Relaxed structures from a DFT study of an As vacancy near the interface of Al2O3 on cation-terminated In0.5Ga0.5As(001)

They can include metastable forms and reference structures, such as a clean host or a free molecule. Learned potentials proposed many of the starting structures, and made any amorphous part.

A periodic cell (Al116As95Ga56H4In56O196, charge -3), relaxed in HSE06:
523
Lattice="11.849 11.7451 0 -11.849 11.7451 0 0.4268 0.5867 31.418" pbc="T T T"
In -5.365 17.4 0.047
Ga -2.779 3.148 0.089
In -5.336 5.682 0.053
O -3.981 10.596 0.135
O 7.878 10.615 0.124
In 0.484 11.85 0.124
In -11.352 11.852 0.107
Ga -2.784 14.889 0.1
Ga 2.67 3.341 0.257
In -0.454 6.637 0.292
Ga 2.665 15.06 0.271
In -0.439 18.37 0.283
In -5.704 11.817 0.482
In 6.132 11.8 0.477
Ga 8.962 9.288 0.844
Ga -8.912 9.177 0.865
Ga 2.919 9.177 0.862
Ga -2.892 9.287 0.88
As 4.379 4.762 1.535
As 4.403 16.496 1.523
As -1.609 4.732 1.667
As 7.52 7.499 1.735
As -4.207 13.571 1.683
As 7.649 13.553 1.665
As -1.597 16.47 1.659
As 1.671 1.694 1.828
As -4.345 7.509 1.809
As 1.53 7.493 1.836
As 1.555 19.222 1.824
As -1.328 10.803 1.924
As 10.553 10.773 1.887
As 1.664 13.437 1.866
As -7.416 10.647 2.028
As 4.428 10.63 2.038
In 0.045 3.244 3.137
In -5.926 15.035 3.122
In 5.941 15.021 3.092
Ga 3.083 6.102 3.218
Ga 9.03 12.106 3.245
In -0.003 14.961 3.184
Ga 3.124 17.839 3.2
Ga -2.971 17.857 3.235
Ga -2.961 6.111 3.278
In 5.998 8.951 3.32
In 0.075 9.138 3.34
Ga -2.847 12.143 3.316
In 0.097 20.867 3.329
In -5.82 9.066 3.39
Ga -8.849 12.121 3.405
Ga 2.995 12.1 3.427
As 7.652 10.521 4.642
As 1.712 16.377 4.627
As -1.522 1.836 4.723
As -4.316 4.634 4.709
As 1.677 4.649 4.652
As -7.496 7.61 4.74
As -1.57 7.628 4.713
As 4.48 13.549 4.727
As -7.427 13.572 4.709
As -4.329 16.454 4.665
As -1.524 19.322 4.675
As 4.337 7.589 4.761
As -10.147 10.543 4.798
As 1.656 10.575 4.831
As -4.283 10.689 4.785
As -1.621 13.667 4.814
In 0.096 6.16 6.116
In 6.049 11.979 6.137
In 0.163 17.901 6.114
In 0.074 0.316 6.18
Ga -2.904 3.228 6.204
Ga 3.104 3.299 6.215
In 5.895 6.041 6.242
In -5.853 6.158 6.182
Ga 8.965 9.035 6.167
Ga 3.013 9.078 6.241
Ga -2.903 9.162 6.187
In -0.022 12.089 6.194
Ga 3.05 14.963 6.181
Ga -8.797 9.087 6.267
Ga -3.049 15.105 6.332
In -5.855 12.265 6.387
As -1.494 4.686 7.625
As -4.253 7.638 7.637
As 4.451 10.536 7.643
As 10.333 10.536 7.611
As -7.432 10.558 7.644
As -10.132 13.481 7.623
As 1.685 13.485 7.637
As 7.61 13.453 7.65
As -1.414 16.491 7.601
As -4.246 19.293 7.611
As 1.665 7.581 7.664
As -1.596 10.632 7.704
As 4.412 16.426 7.651
As 1.687 19.342 7.662
As -7.266 16.179 7.807
In -4.54 13.961 8.194
Ga 3.126 6.024 8.99
In 0.115 3.191 9.082
Ga -2.859 6.161 9.077
In 6.028 9.017 9.091
In -5.834 9.122 9.123
In 0.036 9.099 9.068
Ga 3.058 12.002 9.088
Ga 8.988 11.981 9.113
In 0.068 14.944 9.105
In 6.014 14.944 9.099
Ga -2.859 17.812 9.107
Ga 3.054 17.88 9.127
In 0.065 20.812 9.098
Ga -8.725 12.057 9.155
Ga -2.985 12.104 9.27
As -7.213 13.636 10.293
As -4.254 16.119 10.267
As 1.714 4.661 10.542
As 4.451 7.496 10.529
As -10.179 10.543 10.542
As 1.695 10.504 10.544
As -4.222 4.683 10.552
As -1.486 7.579 10.583
As 7.619 10.497 10.566
As 4.422 13.476 10.568
As 10.365 13.458 10.568
As 1.675 16.423 10.575
As -1.506 19.316 10.57
As 4.439 19.332 10.58
As -4.224 10.468 10.68
As -1.388 13.429 10.666
Ga 3.057 8.975 11.935
In -5.867 12.101 11.913
Ga -8.697 14.856 11.86
Ga -2.836 14.977 11.943
In -5.73 17.663 11.85
Ga -2.844 3.212 12.003
In 0.135 6.104 12.032
Ga 8.964 8.994 12.029
In 6.058 12.016 12.004
Ga 3.048 14.961 12.009
Ga 3.009 20.791 11.979
In -5.791 6.144 12.062
Ga -2.88 8.981 12.075
In 0.177 11.961 12.107
In 11.946 11.973 12.058
In 0.097 17.883 12.073
As -7.433 10.521 13.341
As 4.421 10.468 13.347
As 1.702 1.789 13.43
As 4.449 4.601 13.415
As -4.201 13.52 13.432
As -1.463 4.634 13.529
As 1.694 7.604 13.531
As -1.5 10.461 13.502
As 10.312 10.467 13.49
As 1.721 13.531 13.528
As 7.636 13.526 13.479
As -1.475 16.372 13.529
As 4.439 16.397 13.491
As -4.216 19.198 13.474
As -4.182 7.53 13.622
As 1.676 19.371 13.553
Ga -8.769 11.994 14.745
In 6.021 9.044 14.813
Ga 3.128 11.973 14.779
Ga 3.106 6.07 14.878
In -5.851 9.141 14.857
Ga -2.854 12.026 14.857
Ga 8.99 12.004 14.889
In -5.842 14.909 14.935
Ga 3.068 17.856 14.937
In 0.126 3.185 15.03
In -0.006 8.967 15.035
In 5.997 14.927 14.983
Ga -2.819 17.783 15.036
In -0.033 20.731 15.039
Ga -2.806 6.021 15.082
In 0.095 14.949 15.066
As -10.25 10.692 16.217
As 1.62 10.679 16.224
As -4.378 10.745 16.298
As 7.442 10.704 16.275
As -7.318 13.216 16.315
As 4.547 13.216 16.346
As 4.52 7.533 16.358
As 4.516 19.317 16.37
As 1.796 4.671 16.45
As -1.471 13.331 16.473
As 10.383 13.337 16.463
As -4.201 16.26 16.508
As 7.651 16.258 16.542
As 1.774 16.429 16.483
As -1.432 7.421 16.673
As -1.455 19.171 16.659
Ga 2.922 9.025 17.406
Ga 2.903 20.79 17.406
Ga -3.074 9.09 17.486
Ga 8.765 9.086 17.485
Ga -8.754 14.639 17.622
Ga 3.087 14.645 17.632
In -5.429 6.436 17.781
In -5.416 18.167 17.778
In 0.424 12.247 17.99
In -11.428 12.25 17.99
Ga 8.884 14.546 17.994
Ga -2.971 14.561 17.986
In 0.52 6.161 18.248
O 1.559 7.97 18.167
In -5.748 12.136 18.248
O 1.545 19.729 18.169
In 6.108 12.116 18.26
In 0.493 17.925 18.272
O -4.447 8.139 18.389
O 7.397 8.134 18.395
O 1.641 2.117 18.59
O 1.639 13.861 18.596
O -3.994 13.235 18.926
O 7.861 13.218 18.926
H -2.19 3.667 19.03
O -7.501 15.071 18.955
O 4.347 15.073 18.958
H -2.203 15.433 19.024
O -9.004 10.006 19.094
O 2.856 9.99 19.093
O -3.07 10.141 19.117
O 8.775 10.142 19.111
O 3.398 6.014 19.523
O 3.397 17.76 19.524
Al 1.389 8.96 19.59
O -7.471 12.44 19.607
O 4.372 12.437 19.61
Al 1.385 20.72 19.593
Al -4.603 9.285 19.742
Al 7.247 9.281 19.746
O -6.094 10.236 19.675
O 5.76 10.242 19.676
O 0.744 4.626 19.75
Al 4.603 4.832 19.792
O 0.742 16.372 19.761
Al 4.602 16.579 19.795
O -5.757 17.569 19.786
O 6.089 17.573 19.786
O -0.297 9.347 19.852
O -0.182 11.773 19.922
O 11.665 11.77 19.919
O -0.304 21.091 19.856
Al 1.187 2.962 20.066
Al -1.627 10.631 20.116
Al 10.217 10.632 20.114
Al -7.773 10.782 20.138
Al 4.073 10.779 20.14
Al 1.184 14.708 20.072
O -0.019 6.971 20.476
O -0.032 18.71 20.474
Al -7.438 13.991 20.573
Al 4.409 13.989 20.573
Al -3.804 13.224 20.74
Al 8.046 13.221 20.741
O -0.339 2.5 20.832
O -0.342 14.246 20.837
O -5.539 13.959 20.904
O 6.31 13.956 20.898
Al 3.131 6.809 21
O 2.306 8.319 20.96
Al 3.129 18.557 20.999
O 2.301 20.066 20.957
O 2.63 2.935 21.093
O -2.242 12.233 21.107
O 9.607 12.232 21.105
O 2.631 14.682 21.095
Al 0.492 5.519 21.231
O -4.617 8.204 21.189
O 7.229 8.203 21.192
Al 0.488 17.263 21.24
Al -5.618 6.711 21.349
Al 6.231 6.707 21.348
Al -0.797 8.343 21.34
Al -0.803 20.088 21.34
O -2.216 9.534 21.405
O -7.063 15.77 21.382
O 4.789 15.769 21.383
O -2.224 21.28 21.403
O -3.242 14.841 21.501
O 8.608 14.84 21.495
Al -0.385 12.574 21.599
Al 11.466 12.573 21.595
O -8.625 10.63 21.798
O 3.225 10.631 21.8
Al -1.514 3.281 21.944
O -4.463 11.942 21.925
O 7.386 11.94 21.924
Al -1.515 15.027 21.949
Al -5.099 15.436 21.909
Al 6.746 15.434 21.902
O 2.153 5.659 21.99
O 4.588 6.93 21.984
O 2.152 17.409 21.993
O 4.587 18.678 21.983
O -0.852 4.911 22.223
O -7.504 12.951 22.176
O 4.345 12.951 22.178
O -0.858 16.657 22.231
O 6.972 17.185 22.348
Al 3.104 4.086 22.435
O -10.57 12.673 22.383
O 1.278 12.674 22.386
Al 3.103 15.831 22.438
O -4.881 17.186 22.355
O -1.917 7.391 22.471
Al -3.317 8.551 22.484
O 0.378 9.046 22.533
Al 2.193 9.258 22.467
O -1.919 19.139 22.473
Al -3.32 20.297 22.488
O 0.375 20.791 22.53
Al 2.191 21.004 22.467
Al -5.823 12.845 22.607
Al 6.026 12.844 22.606
Al -2.824 11.495 22.794
Al 9.026 11.495 22.792
Al -8.941 12.122 22.812
Al 2.907 12.123 22.815
O -0.94 11.438 23
O 10.911 11.438 22.997
O -0.807 2.35 23.276
O -0.809 14.092 23.279
O -5.279 14.443 23.356
O 6.571 14.444 23.35
Al -1.527 6.027 23.481
Al -1.536 17.775 23.488
O 1.643 3.749 23.611
O 2.92 8.108 23.629
O 1.639 15.495 23.611
O 2.915 19.853 23.628
O 4.188 4.766 23.697
O -3.264 9.962 23.65
O 8.587 9.965 23.653
O 4.187 16.513 23.696
Al 1.057 2.067 23.782
Al 3.84 6.569 23.798
O -4.216 7.689 23.826
O 7.635 7.695 23.832
Al -0.006 10.228 23.81
Al 1.056 13.812 23.785
Al 3.832 18.313 23.795
Al -0.008 21.973 23.808
O 8.895 12.899 23.948
Al -4.516 5.984 24.028
O -2.956 12.896 23.953
Al -4.538 17.739 24.041
O 1.824 10.333 24.065
O 1.821 22.077 24.064
O -2.856 5.179 24.241
O -2.867 16.932 24.249
O -0.068 6.361 24.444
O -5.632 12.21 24.377
O 6.22 12.212 24.376
O -9.022 13.034 24.356
O 2.827 13.039 24.358
O -0.072 18.107 24.445
Al -4.462 13.515 24.584
Al 7.39 13.518 24.578
Al 1.216 5.111 24.724
O 5.304 6.828 24.735
Al 1.21 16.855 24.727
O 5.288 18.566 24.745
Al -1.512 13.448 24.926
Al 10.339 13.45 24.922
Al -3.648 8.95 25.084
Al 2.428 8.979 25.088
Al 8.203 8.954 25.087
Al 2.425 20.724 25.089
O 0.269 1.463 25.235
O 2.655 5.952 25.244
O -0.795 9.572 25.235
O 0.268 13.207 25.239
Al -6.789 16.424 25.247
Al 5.063 16.447 25.248
O -5.028 16.548 25.245
O 6.827 16.555 25.241
O 2.651 17.694 25.245
O -0.797 21.317 25.233
O -5.47 9.56 25.39
O 6.38 9.566 25.392
O -2.349 7.581 25.552
O -2.348 19.329 25.556
Al -3.288 4.159 25.729
Al -0.424 7.779 25.704
Al -3.292 15.904 25.73
Al -0.426 19.524 25.706
O -1.583 3.382 25.812
O -1.584 15.126 25.813
Al -6.432 8.175 25.894
Al 5.421 8.178 25.892
Al -5.733 11.244 25.867
Al 6.118 11.25 25.866
Al -8.127 13.229 25.882
Al 3.722 13.24 25.884
O -3.975 14.273 26.034
O 7.875 14.275 26.028
O -7.209 14.801 25.966
O 4.639 14.814 25.967
O 1.269 8.324 26.206
O 3.75 8.771 26.21
O 1.267 20.069 26.208
O 3.747 20.516 26.212
O 1.059 4.321 26.31
O -2.072 12.266 26.3
O 9.776 12.268 26.295
O 1.057 16.064 26.312
O -7.236 11.837 26.538
O 4.615 11.846 26.538
O -3.232 9.722 26.672
O 8.617 9.724 26.675
Al -1.537 10.525 26.694
Al 10.312 10.526 26.69
Al 0.77 1.065 26.838
Al 0.77 12.809 26.842
O 4.542 5.388 26.901
O 4.54 17.138 26.908
Al 2.636 5.127 27.017
Al 2.636 16.87 27.017
Al -0.395 3.681 27.107
O -0.692 6.59 27.062
Al -2.456 6.682 27.062
O -5.267 7.496 27.087
O 6.586 7.494 27.082
O 0.278 11.192 27.067
O -9.428 13.251 27.119
O 2.421 13.254 27.122
Al -0.397 15.423 27.11
O -0.694 18.327 27.059
Al -2.458 18.423 27.062
O 0.277 22.938 27.06
O -4.867 12.073 27.219
O 6.983 12.075 27.221
O -3.132 5.086 27.258
O -3.134 16.828 27.261
Al -3.366 13.068 27.392
Al 8.483 13.073 27.388
Al 2.624 8.114 27.594
Al 2.625 19.858 27.596
Al -6.987 15.437 27.737
Al 4.86 15.442 27.738
O -0.273 2.077 27.874
O -0.273 13.82 27.879
O 1.934 6.475 27.978
Al -4.205 8.876 28.02
Al 7.648 8.874 28.024
O 1.936 18.219 27.977
Al 5.606 6.364 28.132
Al 5.604 18.113 28.139
O 3.116 3.833 28.201
O -1.008 9.479 28.207
O 3.114 15.579 28.207
O -1.003 21.219 28.198
O 4.18 7.585 28.405
O -5.783 9.732 28.421
O 6.071 9.724 28.429
Al -6.407 12.139 28.363
Al 5.441 12.148 28.36
O 4.181 19.332 28.411
Al 0.277 6.23 28.462
O -2.975 7.504 28.463
O -6.924 13.865 28.466
O 4.925 13.871 28.468
O -3.151 14.463 28.516
O 8.681 14.466 28.513
O -5.601 16.402 28.483
O 6.247 16.408 28.487
Al 0.279 17.968 28.456
O -2.973 19.249 28.463
Al 0.397 10.417 28.613
Al 0.401 22.158 28.604
O -0.076 4.515 28.691
O 1.992 9.545 28.681
Al -3.865 16.015 28.736
Al 7.982 16.021 28.734
O -0.073 16.255 28.695
O 1.995 21.288 28.68
Al -8.753 13.722 28.759
Al 3.096 13.724 28.765
O -2.578 12.121 28.863
O 9.275 12.127 28.857
O -8.115 11.923 29.136
O 3.737 11.924 29.136
Al -1.182 13.112 29.267
Al 10.676 13.108 29.263
Al -6.635 8.595 29.425
Al 5.21 8.588 29.426
Al -1.853 8.512 29.459
O -3.393 9.56 29.481
O 8.468 9.564 29.481
Al -1.843 20.253 29.452
O -0.394 7.223 29.684
O -0.039 11.75 29.742
O -0.387 18.962 29.677
O -0.032 23.493 29.731
O -5.654 7.148 29.758
O 6.19 7.138 29.75
Al -8.798 10.498 29.765
Al 3.05 10.5 29.763
Al -3.756 11.207 29.797
Al 8.095 11.213 29.786
O -5.32 12.054 29.844
O 6.527 12.052 29.84
O 1.719 2.138 29.898
O 1.721 13.878 29.912
Al 0.65 3.547 30.033
Al 0.649 15.287 30.038
O -3.54 4.791 30.446
O -3.549 16.528 30.45
O -0.957 2.688 30.549
O -7.647 9.404 30.579
O 4.195 9.401 30.58
O -0.954 14.429 30.556
H -7.733 15.002 30.687
H 4.113 14.963 30.712
O 1.5 4.665 31.061
O 1.507 16.397 31.071
O -1.428 8.82 31.186
O -9.678 10.793 31.25
O 2.166 10.8 31.246
O -1.406 20.564 31.173
